Relaxed structures: amorphous Y0.6Al0.4O1.29N0.14 on GaN

The learned potential PET-MAD made the insulator by melting and quenching. DFT then relaxed each cell, the stacks only partly.

A periodic stack with two interfaces, and hydrogen caps where the channel is cut (Al18Ga120H18N127O66Y27), relaxed in r2SCAN:
376
Lattice="9.5674 5.5237 0 -9.5674 5.5237 0 0 0 44.8128" pbc="T T T"
Ga -0.007 0.068 0.018
Ga -1.629 2.815 0.089
Ga -6.403 5.526 0.088
Ga 1.555 8.294 0.09
N 0.009 1.926 0.649
N 3.169 1.873 0.606
N -4.796 4.611 0.647
N 4.789 4.627 0.642
N -1.65 4.67 0.588
N 1.581 4.659 0.566
N 7.96 4.659 0.626
N -0.038 7.349 0.606
N -3.212 7.399 0.597
N -3.231 1.87 0.658
N -8.02 4.631 0.679
N 3.172 7.381 0.662
Ga 1.587 4.616 2.54
Ga 0.008 1.855 2.595
Ga 3.183 1.852 2.581
Ga -4.776 4.601 2.593
Ga -1.598 4.625 2.555
Ga 4.786 4.607 2.589
Ga 7.97 4.609 2.58
Ga -3.191 7.367 2.566
Ga -0.009 7.351 2.56
Ga 3.19 7.363 2.599
Ga 6.368 7.367 2.601
Ga 1.584 10.129 2.615
N 0 0 3.237
N -4.784 2.762 3.237
N -1.595 2.762 3.237
N 1.595 2.762 3.237
N 4.784 2.762 3.237
N -6.378 5.524 3.237
N -3.189 5.524 3.237
N 0 5.524 3.237
N 3.189 5.524 3.237
N 6.378 5.524 3.237
N -1.595 8.286 3.237
N 1.595 8.286 3.237
Ga 0 0 5.194
Ga -4.784 2.762 5.194
Ga -1.595 2.762 5.194
Ga 1.595 2.762 5.194
Ga 4.784 2.762 5.194
Ga -6.378 5.524 5.194
Ga -3.189 5.524 5.194
Ga 0 5.524 5.194
Ga 3.189 5.524 5.194
Ga 6.378 5.524 5.194
Ga -1.595 8.286 5.194
Ga 1.595 8.286 5.194
N -3.189 1.841 5.835
N 0 1.841 5.835
N 3.189 1.841 5.835
N -7.973 4.603 5.835
N -4.784 4.603 5.835
N -1.595 4.603 5.835
N 1.595 4.603 5.835
N 4.784 4.603 5.835
N 7.973 4.603 5.835
N -3.189 7.365 5.835
N 0 7.365 5.835
N 3.189 7.365 5.835
Ga -3.189 1.841 7.792
Ga 0 1.841 7.792
Ga 3.189 1.841 7.792
Ga -7.973 4.603 7.792
Ga -4.784 4.603 7.792
Ga -1.595 4.603 7.792
Ga 1.595 4.603 7.792
Ga 4.784 4.603 7.792
Ga 7.973 4.603 7.792
Ga -3.189 7.365 7.792
Ga 0 7.365 7.792
Ga 3.189 7.365 7.792
N 0 0 8.432
N -4.784 2.762 8.432
N -1.595 2.762 8.432
N 1.595 2.762 8.432
N 4.784 2.762 8.432
N -6.378 5.524 8.432
N -3.189 5.524 8.432
N 0 5.524 8.432
N 3.189 5.524 8.432
N 6.378 5.524 8.432
N -1.595 8.286 8.432
N 1.595 8.286 8.432
Ga 0 0 10.389
Ga -4.784 2.762 10.389
Ga -1.595 2.762 10.389
Ga 1.595 2.762 10.389
Ga 4.784 2.762 10.389
Ga -6.378 5.524 10.389
Ga -3.189 5.524 10.389
Ga 0 5.524 10.389
Ga 3.189 5.524 10.389
Ga 6.378 5.524 10.389
Ga -1.595 8.286 10.389
Ga 1.595 8.286 10.389
N -3.189 1.841 11.029
N 0 1.841 11.029
N 3.189 1.841 11.029
N -7.973 4.603 11.029
N -4.784 4.603 11.029
N -1.595 4.603 11.029
N 1.595 4.603 11.029
N 4.784 4.603 11.029
N 7.973 4.603 11.029
N -3.189 7.365 11.029
N 0 7.365 11.029
N 3.189 7.365 11.029
H -3.189 1.841 12.049
H 0 1.841 12.049
H 3.189 1.841 12.049
H -7.973 4.603 12.049
H -1.595 4.603 12.049
H 4.784 4.603 12.049
H -3.189 7.365 12.049
H 0 7.365 12.049
H 3.189 7.365 12.049
H -3.189 1.841 16.009
H 0 1.841 16.009
H 3.189 1.841 16.009
H -7.973 4.603 16.009
H -1.595 4.603 16.009
H 4.784 4.603 16.009
H -3.189 7.365 16.009
H 0 7.365 16.009
H 3.189 7.365 16.009
N -3.189 1.841 17.029
N 0 1.841 17.029
N 3.189 1.841 17.029
N -7.973 4.603 17.029
N -4.784 4.603 17.029
N -1.595 4.603 17.029
N 1.595 4.603 17.029
N 4.784 4.603 17.029
N 7.973 4.603 17.029
N -3.189 7.365 17.029
N 0 7.365 17.029
N 3.189 7.365 17.029
Ga 0 0 17.669
Ga -4.784 2.762 17.669
Ga -1.595 2.762 17.669
Ga 1.595 2.762 17.669
Ga 4.784 2.762 17.669
Ga -6.378 5.524 17.669
Ga -3.189 5.524 17.669
Ga 0 5.524 17.669
Ga 3.189 5.524 17.669
Ga 6.378 5.524 17.669
Ga -1.595 8.286 17.669
Ga 1.595 8.286 17.669
N 0 0 19.626
N -4.784 2.762 19.626
N -1.595 2.762 19.626
N 1.595 2.762 19.626
N 4.784 2.762 19.626
N -6.378 5.524 19.626
N -3.189 5.524 19.626
N 0 5.524 19.626
N 3.189 5.524 19.626
N 6.378 5.524 19.626
N -1.595 8.286 19.626
N 1.595 8.286 19.626
Ga -3.189 1.841 20.266
Ga 0 1.841 20.266
Ga 3.189 1.841 20.266
Ga -7.973 4.603 20.266
Ga -4.784 4.603 20.266
Ga -1.595 4.603 20.266
Ga 1.595 4.603 20.266
Ga 4.784 4.603 20.266
Ga 7.973 4.603 20.266
Ga -3.189 7.365 20.266
Ga 0 7.365 20.266
Ga 3.189 7.365 20.266
N -3.189 1.841 22.223
N 0 1.841 22.223
N 3.189 1.841 22.223
N -7.973 4.603 22.223
N -4.784 4.603 22.223
N -1.595 4.603 22.223
N 1.595 4.603 22.223
N 4.784 4.603 22.223
N 7.973 4.603 22.223
N -3.189 7.365 22.223
N 0 7.365 22.223
N 3.189 7.365 22.223
Ga 0 0 22.863
Ga -4.784 2.762 22.863
Ga -1.595 2.762 22.863
Ga 1.595 2.762 22.863
Ga 4.784 2.762 22.863
Ga -6.378 5.524 22.863
Ga -3.189 5.524 22.863
Ga 0 5.524 22.863
Ga 3.189 5.524 22.863
Ga 6.378 5.524 22.863
Ga -1.595 8.286 22.863
Ga 1.595 8.286 22.863
N 0 0 24.82
N -4.784 2.762 24.82
N -1.595 2.762 24.82
N 1.595 2.762 24.82
N 4.784 2.762 24.82
N -6.378 5.524 24.82
N -3.189 5.524 24.82
N 0 5.524 24.82
N 3.189 5.524 24.82
N 6.378 5.524 24.82
N -1.595 8.286 24.82
N 1.595 8.286 24.82
Ga -0.004 1.853 25.4
Ga -6.374 7.348 25.444
Ga -1.611 10.107 25.446
Ga -3.192 1.848 25.488
Ga -4.76 4.596 25.52
Ga -1.602 4.618 25.488
Ga 1.594 4.61 25.454
Ga 4.782 4.603 25.453
Ga -3.181 7.353 25.49
Ga 0 7.365 25.523
Ga 3.199 7.377 25.519
Ga 1.624 10.096 25.464
N -3.131 1.824 27.433
N 0.024 1.805 27.352
N -1.581 4.62 27.433
N 1.606 4.575 27.408
N 4.804 4.587 27.393
N -6.381 7.283 27.37
N -3.164 7.366 27.432
N -1.566 10.084 27.437
N -4.711 4.575 27.457
N -0.009 7.333 27.515
N 3.224 7.364 27.481
N 1.612 10.012 27.486
Ga 0.043 11.01 27.728
Ga 1.621 2.718 27.933
Ga -1.546 2.776 28.029
Ga 3.217 5.493 28.034
Ga 6.399 5.506 28.047
Ga -4.786 8.255 27.965
Ga -6.335 5.416 28.107
Ga 0.017 5.473 28.091
Ga -4.702 2.737 28.234
Ga -1.617 8.259 28.198
Ga -3.139 5.564 28.256
Ga 1.605 8.151 28.262
O 1.654 2.55 29.808
O 4.462 2.621 29.759
O -1.013 2.94 29.778
O 6.476 5.447 29.863
O 3.185 5.512 29.864
O 0.247 5.337 30.009
N -6.287 5.396 30.006
N -4.466 2.835 30.12
O 1.518 7.755 30.131
O -1.756 8.342 30.059
N -3.099 5.643 30.182
Al -6.49 7.187 30.323
Al -4.636 4.659 30.495
Al 0.48 3.493 30.775
Al 1.845 6.028 30.886
Y 4.828 6.258 31.142
Y 8.026 4.783 31.301
Y -1.267 6.433 31.349
Y -2.384 2.944 31.411
O 0.542 10.543 31.399
Y -3.918 8.07 31.552
Y 2.274 9.228 31.718
O 1.492 4.524 31.93
O -6.186 7.422 32.053
O -0.22 2.585 32.17
O -4.886 4.534 32.277
O 2.735 6.858 32.346
O 4.94 4.384 32.384
O 6.688 6.532 32.369
O -1.854 4.703 32.615
O -2.032 8.574 32.661
Al -5.585 6.02 32.968
Y 0.725 0.867 33.215
O 0.009 6.554 33.453
Y 3.073 3.778 33.566
O -6.996 5.327 33.58
O -4.167 6.774 33.624
O 1.385 8.698 33.811
Y -0.026 4.234 33.948
Al 1.776 6.929 33.947
O 8.628 5.241 34.075
Y 6.323 4.959 34.189
Y -3.353 4.592 34.255
Y -0.71 8.479 34.396
N 1.406 2.548 34.619
O 1.935 5.276 34.762
O 4.568 3.898 35.106
O -1.644 3.396 35.237
O -4.903 3.489 35.258
Y -6.953 4.228 35.617
O 6.462 6.332 35.795
O 2.365 7.398 35.757
O -2.365 8.987 35.802
O -2.754 5.825 35.893
Y -4.116 7.51 35.866
Y -0.925 1.272 35.985
Al 2.182 1.733 36.054
O -5.899 6.266 36.127
O -8.463 5.841 36.182
Y 4.64 7.199 36.445
Al 2.009 5.798 36.555
O 0.417 5.4 37.223
Y -2.256 4.228 37.276
Al -1.893 9.419 37.455
O 2.572 2.62 37.617
O -0.52 8.254 37.593
O 8.586 5.363 37.726
O -1.003 2.533 37.888
O -3.794 2.66 37.975
O -6.731 4.096 37.979
N 3.273 5.808 37.973
O -4.239 7.429 38.166
Al -0.241 6.664 38.295
O 6.411 4.414 38.6
Y -6.14 6.177 38.616
O -1.728 5.871 38.801
Y 0.82 3.054 38.931
Y 4.301 3.912 38.851
Y 0.695 9.853 38.934
Y 7.141 6.62 39.007
Al -3.247 6.549 39.324
O 1.344 0.935 39.483
Y -5.301 3.167 39.532
O -4.146 5.061 39.641
O 0.883 6.805 39.635
Al 2.45 6.004 39.703
O -0.61 8.949 40.348
N 2.25 4.305 40.518
O -0.419 3.352 40.746
O 3.413 7.065 40.749
O -3.575 2.215 40.803
O -6.985 4.264 40.76
O 8.093 5.967 40.769
O -5.811 7.14 40.782
O -3.102 7.385 40.828
O 4.933 4.766 40.9
Y -2.483 9.51 41.302
Y -2.354 4.15 41.571
Y -7.78 6.376 41.653
Al 0.811 4.143 41.783
Y 0.106 7.492 41.77
Al 3.575 4.004 41.928
Al 4.806 6.583 41.88
Al -4.434 6.912 41.918
Al -1.586 1.122 42.352
Al 3.029 9.161 42.365
N -0.179 5.389 42.68
O 1.825 2.992 42.829
O 4.707 2.831 42.911
O -3.577 5.625 42.855
O 6.449 5.82 42.919
O 4.468 8.221 42.931
O -0.054 0.465 43.015
O 3.612 5.488 42.97
O -1.509 8.453 42.966
O -1.797 2.714 43.062
O -6.464 5.297 43.073
O 1.637 8.357 43.055
Ga -0.051 5.525 44.573
Ga 1.596 2.831 44.747
Ga -3.259 5.572 44.73
Ga 4.771 2.808 44.805
Ga 3.202 5.567 44.777
Ga 6.357 5.566 44.806
Ga -1.6 8.332 44.775
Ga 4.75 8.301 44.803

A periodic stack with two interfaces, and hydrogen caps where the channel is cut (Al18Ga120H18N127O66Y27), relaxed in r2SCAN:
376
Lattice="9.5674 5.5237 0 -9.5674 5.5237 0 0 0 46.0772" pbc="T T T"
Ga 1.591 2.791 0.033
Ga 4.617 8.341 0.043
Ga -1.55 2.726 0.072
Ga -3.183 5.448 0.075
Ga 3.152 5.442 0.136
Ga -0.077 5.55 0.091
N 7.9 4.682 0.443
N -0.159 7.445 0.548
N -3.261 1.916 0.573
N 3.235 1.948 0.577
N -7.916 4.597 0.577
N 4.806 4.609 0.632
N 3.087 7.322 0.638
N 0.037 1.804 0.67
N -1.592 4.548 0.706
N -4.819 4.616 0.707
N 1.52 4.602 0.719
N -3.23 7.267 0.737
Ga 7.958 4.613 2.503
Ga -0.031 7.387 2.544
Ga 0.009 1.835 2.607
Ga 3.207 1.862 2.559
Ga -7.96 4.602 2.555
Ga -4.786 4.609 2.62
Ga -1.597 4.597 2.627
Ga 1.582 4.599 2.634
Ga 4.8 4.596 2.575
Ga -3.191 7.355 2.622
Ga 3.172 7.363 2.597
Ga 6.365 7.368 2.557
N 0 0 3.237
N -4.784 2.762 3.237
N -1.595 2.762 3.237
N 1.595 2.762 3.237
N 4.784 2.762 3.237
N -6.378 5.524 3.237
N -3.189 5.524 3.237
N 0 5.524 3.237
N 3.189 5.524 3.237
N 6.378 5.524 3.237
N -1.595 8.286 3.237
N 1.595 8.286 3.237
Ga 0 0 5.194
Ga -4.784 2.762 5.194
Ga -1.595 2.762 5.194
Ga 1.595 2.762 5.194
Ga 4.784 2.762 5.194
Ga -6.378 5.524 5.194
Ga -3.189 5.524 5.194
Ga 0 5.524 5.194
Ga 3.189 5.524 5.194
Ga 6.378 5.524 5.194
Ga -1.595 8.286 5.194
Ga 1.595 8.286 5.194
N -3.189 1.841 5.835
N 0 1.841 5.835
N 3.189 1.841 5.835
N -7.973 4.603 5.835
N -4.784 4.603 5.835
N -1.595 4.603 5.835
N 1.595 4.603 5.835
N 4.784 4.603 5.835
N 7.973 4.603 5.835
N -3.189 7.365 5.835
N 0 7.365 5.835
N 3.189 7.365 5.835
Ga -3.189 1.841 7.792
Ga 0 1.841 7.792
Ga 3.189 1.841 7.792
Ga -7.973 4.603 7.792
Ga -4.784 4.603 7.792
Ga -1.595 4.603 7.792
Ga 1.595 4.603 7.792
Ga 4.784 4.603 7.792
Ga 7.973 4.603 7.792
Ga -3.189 7.365 7.792
Ga 0 7.365 7.792
Ga 3.189 7.365 7.792
N 0 0 8.432
N -4.784 2.762 8.432
N -1.595 2.762 8.432
N 1.595 2.762 8.432
N 4.784 2.762 8.432
N -6.378 5.524 8.432
N -3.189 5.524 8.432
N 0 5.524 8.432
N 3.189 5.524 8.432
N 6.378 5.524 8.432
N -1.595 8.286 8.432
N 1.595 8.286 8.432
Ga 0 0 10.389
Ga -4.784 2.762 10.389
Ga -1.595 2.762 10.389
Ga 1.595 2.762 10.389
Ga 4.784 2.762 10.389
Ga -6.378 5.524 10.389
Ga -3.189 5.524 10.389
Ga 0 5.524 10.389
Ga 3.189 5.524 10.389
Ga 6.378 5.524 10.389
Ga -1.595 8.286 10.389
Ga 1.595 8.286 10.389
N -3.189 1.841 11.029
N 0 1.841 11.029
N 3.189 1.841 11.029
N -7.973 4.603 11.029
N -4.784 4.603 11.029
N -1.595 4.603 11.029
N 1.595 4.603 11.029
N 4.784 4.603 11.029
N 7.973 4.603 11.029
N -3.189 7.365 11.029
N 0 7.365 11.029
N 3.189 7.365 11.029
H -3.189 1.841 12.049
H 0 1.841 12.049
H 3.189 1.841 12.049
H -7.973 4.603 12.049
H -1.595 4.603 12.049
H 4.784 4.603 12.049
H -3.189 7.365 12.049
H 0 7.365 12.049
H 3.189 7.365 12.049
H -3.189 1.841 16.009
H 0 1.841 16.009
H 3.189 1.841 16.009
H -7.973 4.603 16.009
H -1.595 4.603 16.009
H 4.784 4.603 16.009
H -3.189 7.365 16.009
H 0 7.365 16.009
H 3.189 7.365 16.009
N -3.189 1.841 17.029
N 0 1.841 17.029
N 3.189 1.841 17.029
N -7.973 4.603 17.029
N -4.784 4.603 17.029
N -1.595 4.603 17.029
N 1.595 4.603 17.029
N 4.784 4.603 17.029
N 7.973 4.603 17.029
N -3.189 7.365 17.029
N 0 7.365 17.029
N 3.189 7.365 17.029
Ga 0 0 17.669
Ga -4.784 2.762 17.669
Ga -1.595 2.762 17.669
Ga 1.595 2.762 17.669
Ga 4.784 2.762 17.669
Ga -6.378 5.524 17.669
Ga -3.189 5.524 17.669
Ga 0 5.524 17.669
Ga 3.189 5.524 17.669
Ga 6.378 5.524 17.669
Ga -1.595 8.286 17.669
Ga 1.595 8.286 17.669
N 0 0 19.626
N -4.784 2.762 19.626
N -1.595 2.762 19.626
N 1.595 2.762 19.626
N 4.784 2.762 19.626
N -6.378 5.524 19.626
N -3.189 5.524 19.626
N 0 5.524 19.626
N 3.189 5.524 19.626
N 6.378 5.524 19.626
N -1.595 8.286 19.626
N 1.595 8.286 19.626
Ga -3.189 1.841 20.266
Ga 0 1.841 20.266
Ga 3.189 1.841 20.266
Ga -7.973 4.603 20.266
Ga -4.784 4.603 20.266
Ga -1.595 4.603 20.266
Ga 1.595 4.603 20.266
Ga 4.784 4.603 20.266
Ga 7.973 4.603 20.266
Ga -3.189 7.365 20.266
Ga 0 7.365 20.266
Ga 3.189 7.365 20.266
N -3.189 1.841 22.223
N 0 1.841 22.223
N 3.189 1.841 22.223
N -7.973 4.603 22.223
N -4.784 4.603 22.223
N -1.595 4.603 22.223
N 1.595 4.603 22.223
N 4.784 4.603 22.223
N 7.973 4.603 22.223
N -3.189 7.365 22.223
N 0 7.365 22.223
N 3.189 7.365 22.223
Ga 0 0 22.863
Ga -4.784 2.762 22.863
Ga -1.595 2.762 22.863
Ga 1.595 2.762 22.863
Ga 4.784 2.762 22.863
Ga -6.378 5.524 22.863
Ga -3.189 5.524 22.863
Ga 0 5.524 22.863
Ga 3.189 5.524 22.863
Ga 6.378 5.524 22.863
Ga -1.595 8.286 22.863
Ga 1.595 8.286 22.863
N 0 0 24.82
N -4.784 2.762 24.82
N -1.595 2.762 24.82
N 1.595 2.762 24.82
N 4.784 2.762 24.82
N -6.378 5.524 24.82
N -3.189 5.524 24.82
N 0 5.524 24.82
N 3.189 5.524 24.82
N 6.378 5.524 24.82
N -1.595 8.286 24.82
N 1.595 8.286 24.82
Ga -4.78 4.601 25.434
Ga 3.186 7.361 25.449
Ga -3.186 1.842 25.463
Ga -0.001 1.85 25.469
Ga -7.965 4.6 25.454
Ga -1.586 4.607 25.474
Ga 1.585 4.611 25.484
Ga 4.788 4.591 25.487
Ga -6.359 7.367 25.477
Ga -3.193 7.37 25.483
Ga 0.003 7.357 25.494
Ga -1.588 10.127 25.469
N -3.176 1.841 27.413
N 0.017 1.874 27.422
N -7.919 4.593 27.402
N -4.751 4.575 27.361
N -1.57 4.622 27.425
N 3.191 7.336 27.386
N -6.302 7.35 27.431
N -3.168 7.364 27.443
N -1.544 10.134 27.425
N 1.586 4.62 27.451
N 4.812 4.568 27.455
N 0.023 7.35 27.465
Ga 1.655 2.759 28.021
Ga -9.494 5.537 28.013
Ga -6.313 5.498 28.012
Ga -3.179 5.512 28.005
Ga 3.214 5.498 28.021
Ga 4.778 8.26 27.984
Ga -1.598 2.795 28.072
Ga 6.41 5.52 28.055
Ga -1.569 8.293 28.059
Ga 1.624 8.288 28.059
Ga -0.011 5.52 28.191
Ga -4.732 8.269 28.215
O 2.049 2.813 29.807
O -9.232 5.716 29.829
O 4.428 8.379 29.821
O -1.721 2.877 29.92
O -3.374 5.338 29.854
O -6.087 5.426 29.882
O 3.265 5.612 29.902
O 6.519 5.59 29.877
O -1.555 8.216 29.908
O 1.712 8.192 29.915
O -0.138 5.409 30.085
O -4.395 8.359 30.07
Al -4.781 4.449 30.537
Al 3.112 7.274 30.62
Y -1.368 0.998 30.902
Al -2.94 7.875 30.948
Y -7.582 6.489 31.008
Y 1.598 4.377 31.19
Y -1.909 4.607 31.315
Y 5.022 4.981 31.372
Y 0.058 7.884 31.396
O 1.692 6.554 31.85
O 0.449 2.287 31.972
O 4.262 7.036 32.006
O -2.041 6.748 32.088
O -4.174 4.315 32.205
O -3.101 9.041 32.346
O -0.488 10.086 32.29
O 3.223 4.107 32.618
O 6.835 6.136 32.652
O -7.274 5.385 32.925
O -1.69 3.262 33.243
Al 7.542 4.659 33.208
Y -3.771 2.381 33.532
Al 0.783 10.297 33.547
Al -0.108 2.35 33.621
Y 2.809 6.893 33.669
O 0.933 8.495 33.836
O -4.976 7.617 34.149
Y -2.76 7.491 34.206
Al 3.824 3.688 34.254
Y -5.481 5.288 34.292
O 0.029 0.695 34.427
O 0.532 3.763 34.431
O 4.495 5.443 34.528
O 3.893 8.554 34.589
O -1.892 9.498 34.796
O -0.891 6.573 34.984
Y -1.564 4.438 35.295
O -3.426 5.688 35.431
Al 0.5 7.542 35.357
O -3.047 2.838 35.595
N 1.965 6.387 35.736
Al 1.372 4.593 35.757
N 2.994 3.773 35.956
Al 3.732 5.518 36.181
N -6.219 5.268 36.402
O 0.693 8.827 36.539
Y -0.803 10.419 36.565
O 0.029 4.359 36.883
Y 2.895 8.585 36.891
Y 2.428 1.721 37.022
Al -3.577 2.096 37.083
O 7.454 6.629 37.396
Y -4.317 5.552 37.478
N 4.64 6.411 37.473
O -1.965 9.273 37.99
O -4.074 3.472 38.212
N 0.754 1.169 38.315
Al 0.144 4.331 38.621
O -5.657 7.214 38.622
Al -0.949 1.625 38.653
Y 6.127 5.104 38.853
O 2.662 8.353 39.136
O -1.162 3.302 39.168
O 1.723 4.004 39.339
O -3.243 6.354 39.334
O -0.298 5.885 39.358
Y -1.479 7.848 39.657
O 7.782 6.124 39.825
Al -4.534 7.487 39.965
Y 2.008 6.039 40.12
Y 1.889 1.731 40.338
Y 4.758 8.251 40.33
O -3.53 8.926 40.296
Al 1.818 9.111 40.495
Y -2.186 4.772 40.589
O 0.36 8.207 40.817
O -7.703 5.208 41.101
O 4.459 6.162 41.065
Al -1.515 1.147 41.444
O -5.524 7.347 41.39
O -2.668 2.513 41.464
O -4.115 4.546 41.682
O 2.981 8.443 41.704
O 0.083 1.876 41.835
O -1.975 6.641 41.765
N 1.53 5.666 42.158
O 7.778 5.271 42.406
Y 5.939 4.495 42.63
Y -0.076 7.099 42.805
Y -4.113 6.47 43.014
Y 3.446 6.784 43.139
Y -7.219 4.56 43.234
Y -3.304 3.125 43.469
Al 0.124 1.783 43.604
Al 1.418 4.642 43.665
O 5.587 6.149 44.092
O 1.424 8.219 44.13
O 1.332 2.944 44.195
O -8.97 5.737 44.234
O -5.921 5.918 44.249
O -1.39 2.397 44.299
O 0.01 5.471 44.343
O 4.217 8.57 44.287
O -3.072 5.09 44.35
O 2.96 5.088 44.412
N -3.391 8.437 44.353
Ga 6.23 5.648 45.845
Ga -4.639 8.316 45.941
Ga -1.921 8.344 45.896
Ga -9.519 5.506 46.017
Ga 1.499 8.26 46.013
Ga -6.295 5.629 46.062
